Relaxed structures from a DFT study of the midpoint of the slip by 1/3[1-100] on (0001) in a random hcp Ru0.917Mo0.083 alloy

They can include metastable forms and reference structures, such as a clean host or a free molecule. Learned potentials proposed many of the starting structures, and made any amorphous part.

The alloy (Mo6Ru66), relaxed in r2SCAN with the slip held at 50% of its length:
72
Lattice="8.1434 -4.7016 0 0 9.4032 0 0.6786 0.3918 12.9513" pbc="T T T"
Mo 1.356 0.772 1.007
Ru 5.423 -1.569 1.07
Ru 8.148 -1.561 1.071
Ru 4.076 0.77 1.077
Ru 6.783 0.773 1.074
Ru 5.429 3.144 1.078
Ru 8.127 3.135 1.069
Ru 2.71 3.152 1.079
Ru 1.367 5.485 1.081
Ru 4.072 5.489 1.077
Ru 6.779 5.48 1.09
Ru 2.712 7.84 1.087
Ru 8.137 -3.119 3.206
Ru 4.061 -0.799 3.19
Ru 6.794 -0.79 3.19
Ru 5.444 1.58 3.205
Ru 8.149 1.576 3.189
Ru 1.34 3.92 3.208
Ru 4.087 3.917 3.188
Ru 6.791 3.908 3.2
Ru 2.713 6.274 3.212
Ru 5.432 6.266 3.228
Ru 1.36 8.606 3.218
Mo 2.72 1.578 3.262
Ru 5.415 -1.565 5.357
Ru 8.151 -1.575 5.373
Ru 1.341 0.776 5.354
Ru 4.083 0.769 5.372
Mo 6.788 0.779 5.378
Ru 5.438 3.143 5.366
Ru 8.137 3.147 5.387
Ru 2.711 3.155 5.391
Ru 1.368 5.482 5.36
Ru 4.064 5.485 5.358
Ru 6.789 5.472 5.376
Ru 2.72 7.833 5.384
Ru 8.15 -3.123 7.507
Ru 4.062 -0.797 7.495
Ru 6.795 -0.779 7.505
Ru 2.711 1.572 7.484
Ru 5.426 1.579 7.512
Ru 8.145 1.575 7.503
Ru 1.35 3.918 7.502
Ru 4.084 3.908 7.493
Ru 6.791 3.908 7.504
Ru 2.705 6.267 7.51
Mo 5.431 6.267 7.527
Ru 1.366 8.611 7.508
Ru 5.436 -1.575 9.63
Ru 8.154 -1.58 9.605
Ru 1.358 0.807 9.6
Ru 4.068 0.776 9.571
Ru 6.774 0.805 9.589
Mo 2.706 3.128 9.638
Ru 5.441 3.127 9.61
Ru 8.158 3.136 9.644
Ru 1.341 5.505 9.6
Ru 4.039 5.496 9.608
Ru 6.789 5.484 9.618
Ru 2.737 7.809 9.61
Ru 6.109 -2.787 11.935
Ru 2.016 -0.403 11.888
Mo 4.745 -0.354 11.884
Ru 7.46 -0.399 11.906
Ru 0.658 1.961 11.901
Ru 3.408 1.963 11.944
Ru 6.123 1.972 11.925
Ru 2.017 4.337 11.923
Ru 4.761 4.309 11.909
Ru 7.446 4.326 11.931
Ru 0.695 6.627 11.934
Ru 3.408 6.662 11.944

The alloy (Mo6Ru66), relaxed in r2SCAN with the slip held at 50% of its length:
72
Lattice="8.1432 -4.7015 0 0 9.403 0 -0.6786 -0.3918 12.9505" pbc="T T T"
Ru 7.471 -1.966 1.249
Ru 2.047 2.74 1.242
Ru 4.772 2.713 1.243
Ru 7.48 2.738 1.25
Ru 0.684 5.096 1.23
Mo 3.384 5.095 1.224
Ru 4.741 -1.962 1.263
Ru 0.676 0.398 1.251
Ru 3.383 0.385 1.265
Ru 6.081 0.385 1.258
Ru 6.104 5.106 1.284
Ru 2.036 7.468 1.265
Mo 7.468 1.174 3.306
Ru 6.095 3.521 3.349
Ru 7.473 -3.517 3.365
Ru 3.392 -1.178 3.355
Ru 6.12 -1.189 3.354
Ru 2.035 1.18 3.363
Ru 4.739 1.186 3.36
Ru 0.683 3.519 3.352
Ru 3.397 3.521 3.352
Ru 2.046 5.892 3.359
Ru 4.752 5.881 3.383
Ru 0.692 8.236 3.366
Ru 4.728 -1.952 5.487
Ru 7.478 -1.966 5.48
Ru 0.668 0.389 5.483
Ru 3.388 0.38 5.478
Mo 6.093 0.386 5.545
Ru 2.029 2.745 5.501
Ru 4.766 2.75 5.489
Ru 7.461 2.758 5.491
Ru 0.692 5.081 5.49
Ru 3.381 5.096 5.47
Ru 6.118 5.083 5.493
Ru 2.036 7.448 5.498
Ru 7.473 1.176 7.632
Ru 0.673 3.522 7.648
Ru 3.398 3.52 7.634
Ru 7.483 -3.518 7.654
Ru 3.378 -1.174 7.652
Ru 6.121 -1.184 7.676
Ru 2.035 1.17 7.66
Ru 4.736 1.179 7.658
Ru 6.1 3.514 7.663
Ru 2.03 5.887 7.669
Mo 4.749 5.879 7.655
Ru 0.689 8.233 7.667
Ru 4.744 -1.951 9.795
Ru 7.465 -1.965 9.779
Ru 0.664 0.384 9.796
Ru 3.398 0.385 9.793
Ru 6.104 0.398 9.779
Mo 2.035 2.739 9.8
Ru 4.766 2.741 9.764
Ru 7.459 2.746 9.789
Ru 0.681 5.092 9.78
Ru 3.391 5.102 9.803
Ru 6.103 5.09 9.79
Ru 2.038 7.445 9.777
Ru 7.462 -3.501 11.895
Ru 3.383 -1.167 11.896
Ru 6.123 -1.186 11.887
Ru 7.464 1.146 11.877
Ru 2.039 1.159 11.899
Ru 4.751 1.193 11.873
Ru 0.67 3.53 11.884
Ru 3.413 3.518 11.892
Mo 6.121 3.535 11.941
Ru 2.01 5.893 11.894
Ru 4.736 5.894 11.888
Ru 0.683 8.212 11.892

The alloy (Mo6Ru66), relaxed in r2SCAN with the slip held at 50% of its length:
72
Lattice="8.1432 -4.7015 0 0 9.403 0 0 -0.7836 12.95" pbc="T T T"
Ru 1.384 5.484 1.033
Ru 6.823 -3.89 1.08
Ru 2.727 -1.562 1.072
Ru 5.422 -1.556 1.07
Ru 1.318 0.778 1.093
Ru 4.083 0.783 1.063
Ru 6.75 0.768 1.054
Ru 2.694 3.125 1.07
Ru 5.444 3.109 1.093
Ru 0 3.152 1.058
Mo 4.07 5.485 1.121
Ru 0.003 7.819 1.112
Mo 0.043 5.488 3.257
Ru 8.138 -3.936 3.407
Ru 4.066 -1.563 3.382
Ru 6.802 -1.581 3.376
Ru 2.733 0.793 3.375
Ru 5.397 0.799 3.382
Ru 1.325 3.121 3.393
Ru 4.075 3.142 3.38
Ru 6.76 3.137 3.394
Ru 2.709 5.502 3.417
Ru 5.453 5.482 3.422
Ru 1.389 7.84 3.408
Ru 5.415 -2.347 5.489
Ru 1.357 0 5.493
Ru 4.071 -0.006 5.481
Mo 6.784 0.006 5.495
Ru 0.005 2.34 5.489
Ru 2.711 2.354 5.494
Ru 5.435 2.353 5.489
Ru 1.351 4.693 5.483
Ru 4.064 4.7 5.499
Ru 6.789 4.689 5.512
Ru 0 7.065 5.504
Ru 2.714 7.053 5.497
Ru 4.059 -1.562 7.62
Ru 6.797 -1.569 7.633
Ru 0.02 0.79 7.619
Ru 2.715 0.778 7.612
Ru 5.415 0.784 7.63
Ru 1.348 3.135 7.623
Ru 4.076 3.124 7.602
Ru 6.784 3.116 7.648
Ru 0.004 5.485 7.609
Ru 2.707 5.496 7.64
Mo 5.427 5.487 7.618
Ru 1.369 7.841 7.624
Ru 8.139 -2.357 9.787
Ru 5.418 -2.339 9.796
Ru 1.344 -0.009 9.796
Ru 4.074 -0.008 9.799
Ru 6.784 0.004 9.774
Mo 2.71 2.346 9.784
Ru 5.443 2.35 9.772
Ru 1.361 4.705 9.783
Ru 4.067 4.708 9.811
Ru 6.788 4.694 9.781
Ru 0.001 7.055 9.801
Ru 2.718 7.056 9.779
Ru 4.064 -1.568 11.924
Ru 6.79 -1.57 11.906
Ru 0.016 0.794 11.919
Ru 2.708 0.776 11.921
Ru 5.428 0.78 11.898
Ru 8.138 0.774 11.906
Ru 1.361 3.134 11.917
Ru 4.065 3.136 11.927
Ru 2.726 5.501 11.909
Ru 5.424 5.49 11.918
Ru 1.358 7.839 11.928
Mo 6.777 3.139 11.968

The alloy (Mo6Ru66), relaxed in r2SCAN with the slip held at 50% of its length:
72
Lattice="8.1432 -4.7015 0 0 9.403 0 0.6786 -0.3918 12.9474" pbc="T T T"
Ru 6.796 -3.913 1.091
Ru 2.708 -1.559 1.113
Ru 5.419 -1.564 1.094
Ru 8.142 -1.568 1.101
Ru 1.357 0.787 1.106
Ru 4.079 0.783 1.117
Ru 6.789 0.785 1.101
Ru 2.704 3.13 1.103
Ru 5.432 3.119 1.114
Ru 8.14 3.127 1.107
Ru 1.362 5.477 1.097
Mo 4.076 5.488 1.12
Ru 5.455 -3.124 3.225
Ru 8.162 -3.111 3.199
Ru 1.358 -0.763 3.206
Ru 4.065 -0.811 3.211
Ru 6.776 -0.82 3.176
Ru 2.721 1.57 3.217
Ru 5.453 1.556 3.232
Mo 8.151 1.612 3.225
Ru 1.342 3.906 3.204
Ru 4.056 3.893 3.221
Ru 6.767 3.918 3.181
Ru 2.727 6.294 3.221
Ru 6.086 -1.959 5.518
Ru 3.404 -1.945 5.543
Ru 2.025 0.36 5.53
Ru 4.734 0.386 5.511
Mo 7.454 0.359 5.529
Ru 0.678 2.734 5.507
Ru 3.396 2.753 5.545
Ru 6.129 2.762 5.505
Ru 2.02 5.088 5.492
Ru 4.72 5.1 5.495
Ru 7.482 5.076 5.506
Ru 0.709 7.483 5.555
Ru 2.048 -1.171 7.638
Ru 4.744 -1.168 7.622
Ru 7.475 -1.175 7.626
Ru 0.693 1.18 7.623
Ru 3.395 1.17 7.628
Ru 6.097 1.18 7.634
Ru 2.031 3.531 7.621
Ru 4.762 3.526 7.614
Ru 7.458 3.512 7.628
Ru 0.674 5.868 7.619
Ru 3.382 5.881 7.634
Mo 6.106 5.869 7.598
Ru 7.46 0.4 9.749
Mo 3.385 2.739 9.738
Ru 2.038 5.097 9.744
Ru 7.465 5.091 9.737
Ru 3.402 -1.958 9.751
Ru 6.098 -1.95 9.763
Ru 2.026 0.39 9.758
Ru 4.76 0.382 9.763
Ru 0.671 2.733 9.757
Ru 6.121 2.735 9.752
Ru 4.741 5.104 9.782
Ru 0.68 7.442 9.767
Ru 6.107 -3.517 11.894
Ru 2.052 -1.165 11.912
Ru 4.739 -1.175 11.935
Ru 7.474 -1.178 11.912
Ru 0.697 1.189 11.927
Ru 3.393 1.166 11.933
Ru 6.103 1.169 11.927
Ru 2.028 3.525 11.921
Ru 4.738 3.531 11.93
Mo 7.453 3.526 11.92
Ru 0.68 5.861 11.928
Ru 3.389 5.891 11.921

The alloy (Mo6Ru66), relaxed in r2SCAN with the slip held at 50% of its length:
72
Lattice="8.1432 -4.7015 0 0 9.403 0 -0.6786 0.3918 12.9495" pbc="T T T"
Ru 6.799 -3.915 1.119
Ru 2.715 -1.557 1.108
Ru 5.423 -1.556 1.091
Ru 1.352 0.784 1.113
Ru 4.074 0.778 1.109
Ru 6.781 0.785 1.113
Ru -0.002 3.128 1.107
Ru 2.701 3.126 1.092
Ru 5.441 3.114 1.102
Ru 1.357 5.479 1.102
Mo 4.074 5.49 1.11
Ru 0.003 7.84 1.098
Ru 5.435 -3.132 3.236
Ru 1.369 -0.779 3.241
Ru 4.073 -0.778 3.237
Ru 6.804 -0.784 3.239
Ru 0.003 1.567 3.241
Ru 2.715 1.565 3.227
Ru 5.418 1.57 3.237
Ru 1.361 3.912 3.227
Ru 4.077 3.911 3.224
Ru 6.776 3.921 3.235
Mo -0.002 6.269 3.249
Ru 2.718 6.281 3.232
Ru 2.721 -1.554 5.344
Ru 5.429 -1.546 5.311
Ru 1.338 0.76 5.34
Ru 4.045 0.764 5.336
Ru 0.037 3.145 5.326
Ru 2.721 3.144 5.325
Ru 5.445 3.161 5.34
Ru 4.055 5.466 5.306
Ru 0.005 7.867 5.335
Ru 1.364 5.464 5.354
Ru 6.774 5.482 5.366
Mo 6.761 0.747 5.461
Mo 4.755 -2.731 7.598
Ru 7.493 -2.707 7.644
Ru 2.051 1.966 7.634
Ru 4.77 1.953 7.625
Ru 3.388 4.282 7.63
Ru 3.372 -0.411 7.658
Ru 6.091 -0.403 7.709
Ru 7.494 1.979 7.658
Ru 0.635 4.308 7.667
Ru 6.103 4.283 7.673
Ru 2.043 6.67 7.652
Ru 0.67 9.014 7.662
Mo 2.03 3.524 9.728
Ru 4.758 3.517 9.736
Ru 2.038 -1.174 9.753
Ru 4.731 -1.178 9.766
Ru 7.449 -1.187 9.762
Ru 0.675 1.179 9.756
Ru 3.406 1.176 9.752
Ru 6.109 1.185 9.778
Ru 7.46 3.524 9.782
Ru 0.685 5.886 9.762
Ru 3.395 5.883 9.764
Ru 6.11 5.871 9.759
Ru 4.749 -2.736 11.872
Ru 7.481 -2.73 11.893
Ru 0.697 -0.382 11.879
Ru 3.382 -0.389 11.898
Ru 6.117 -0.395 11.896
Ru 2.037 1.948 11.892
Ru 7.465 1.944 11.905
Ru 4.742 1.954 11.874
Ru 0.672 4.309 11.887
Ru 3.383 4.313 11.91
Mo 6.094 4.313 11.898
Ru 2.034 6.674 11.878

The alloy (Mo6Ru66), relaxed in r2SCAN with the slip held at 50% of its length:
72
Lattice="8.1432 -4.7015 0 0 9.403 0 0 0.7836 12.9494" pbc="T T T"
Ru 5.421 -1.554 1.061
Ru 1.356 0.779 1.077
Ru 4.07 0.78 1.073
Ru 6.779 0.78 1.082
Ru 0 3.13 1.081
Ru 2.702 3.128 1.061
Ru 5.437 3.125 1.091
Ru 1.36 5.476 1.062
Mo 4.079 5.478 1.071
Ru 6.796 5.486 1.076
Ru 0.002 7.844 1.065
Ru 2.715 7.848 1.079
Ru 4.067 -0.781 3.235
Ru 6.791 -0.799 3.229
Ru 0.012 1.574 3.23
Ru 2.72 1.568 3.248
Ru 5.42 1.57 3.241
Ru 1.355 3.909 3.24
Ru 6.772 3.918 3.216
Mo 0.015 6.272 3.202
Ru 2.721 6.285 3.23
Ru 4.069 3.909 3.25
Ru 5.434 6.276 3.262
Ru 1.372 8.627 3.252
Ru 5.407 -1.558 5.364
Ru 1.361 0.782 5.365
Ru 4.063 0.778 5.378
Mo 6.783 0.779 5.434
Ru 0.002 3.123 5.364
Ru 2.704 3.135 5.369
Ru 5.441 3.138 5.363
Ru 8.142 3.143 5.357
Ru 1.357 5.473 5.379
Ru 4.073 5.491 5.361
Ru 6.784 5.481 5.362
Ru 2.72 7.837 5.373
Ru 0.026 1.548 7.442
Ru 4.103 3.922 7.444
Ru 4.04 -0.781 7.466
Ru 6.826 -0.822 7.488
Ru 2.711 1.575 7.499
Ru 5.413 1.574 7.494
Ru 1.306 3.917 7.472
Ru 6.76 3.927 7.473
Ru 0.012 6.287 7.491
Ru 2.7 6.274 7.469
Mo 5.427 6.259 7.515
Ru 1.398 8.627 7.473
Mo 2.706 3.914 9.717
Ru 6.831 -3.122 9.79
Ru 2.716 -0.768 9.79
Ru 5.419 -0.77 9.768
Ru 8.128 -0.768 9.82
Ru 6.757 1.55 9.789
Ru 1.309 1.572 9.797
Ru 4.095 1.559 9.809
Ru 5.455 3.903 9.763
Ru 8.141 3.904 9.76
Ru 1.387 6.266 9.797
Ru 4.045 6.264 9.809
Ru 5.426 -2.339 11.886
Ru 1.362 0.002 11.884
Ru 4.074 0.002 11.902
Ru 6.785 -0.003 11.902
Ru 2.715 2.343 11.899
Ru 5.425 2.35 11.889
Ru 8.139 2.339 11.899
Ru 0.017 2.364 11.891
Ru 1.363 4.697 11.897
Ru 4.058 4.7 11.889
Mo 6.775 4.703 11.874
Ru 2.714 7.067 11.888

The alloy (Mo6Ru66), relaxed in r2SCAN with the slip held at 50% of its length:
72
Lattice="8.1432 -4.7015 0 0 9.403 0 0.6786 0.3918 12.9491" pbc="T T T"
Mo 4.086 5.473 1.041
Ru 5.421 -1.559 1.075
Ru 8.139 -1.568 1.083
Ru 1.351 0.775 1.072
Ru 4.077 0.78 1.087
Ru 6.782 0.777 1.08
Ru 2.704 3.131 1.081
Ru 5.432 3.134 1.077
Ru 8.133 3.145 1.057
Ru 1.366 5.479 1.077
Ru 6.799 5.485 1.082
Ru 2.716 7.845 1.081
Ru 8.154 -3.124 3.208
Ru 4.064 -0.783 3.196
Ru 6.795 -0.8 3.192
Ru 2.719 1.569 3.203
Ru 5.421 1.577 3.217
Mo 8.157 1.571 3.174
Ru 1.356 3.905 3.206
Ru 4.073 3.906 3.211
Ru 6.768 3.913 3.187
Ru 2.726 6.292 3.216
Ru 5.432 6.275 3.237
Ru 1.368 8.625 3.206
Ru 4.061 5.484 5.338
Ru 5.408 -1.56 5.365
Ru 8.152 -1.573 5.373
Ru 1.348 0.78 5.367
Ru 4.067 0.773 5.363
Mo 6.774 0.778 5.413
Ru 2.705 3.136 5.393
Ru 5.442 3.141 5.378
Ru 8.141 3.15 5.375
Ru 1.369 5.471 5.369
Ru 6.798 5.474 5.37
Ru 2.717 7.845 5.383
Ru 8.155 -3.128 7.502
Ru 4.064 -0.785 7.497
Ru 6.797 -0.791 7.517
Ru 2.713 1.573 7.51
Ru 5.412 1.576 7.52
Ru 8.147 1.571 7.488
Ru 1.36 3.91 7.508
Ru 4.076 3.909 7.488
Ru 6.782 3.903 7.5
Ru 2.709 6.275 7.508
Mo 5.426 6.269 7.512
Ru 1.368 8.623 7.503
Ru 5.418 -1.557 9.624
Ru 8.155 -1.589 9.615
Ru 1.344 0.796 9.6
Ru 4.074 0.766 9.606
Ru 6.785 0.798 9.588
Ru 5.449 3.12 9.617
Ru 8.167 3.121 9.619
Ru 1.343 5.501 9.601
Ru 4.047 5.508 9.611
Ru 6.765 5.496 9.583
Ru 2.727 7.824 9.593
Mo 2.715 3.123 9.665
Ru 6.114 -2.735 11.915
Ru 2.041 -0.392 11.898
Ru 4.738 -0.375 11.934
Ru 7.467 -0.401 11.903
Ru 3.412 1.926 11.948
Ru 0.693 1.968 11.93
Ru 6.113 1.952 11.922
Ru 2.013 4.339 11.93
Ru 4.735 4.304 11.899
Mo 7.448 4.339 11.87
Ru 0.688 6.62 11.946
Ru 3.391 6.681 11.915
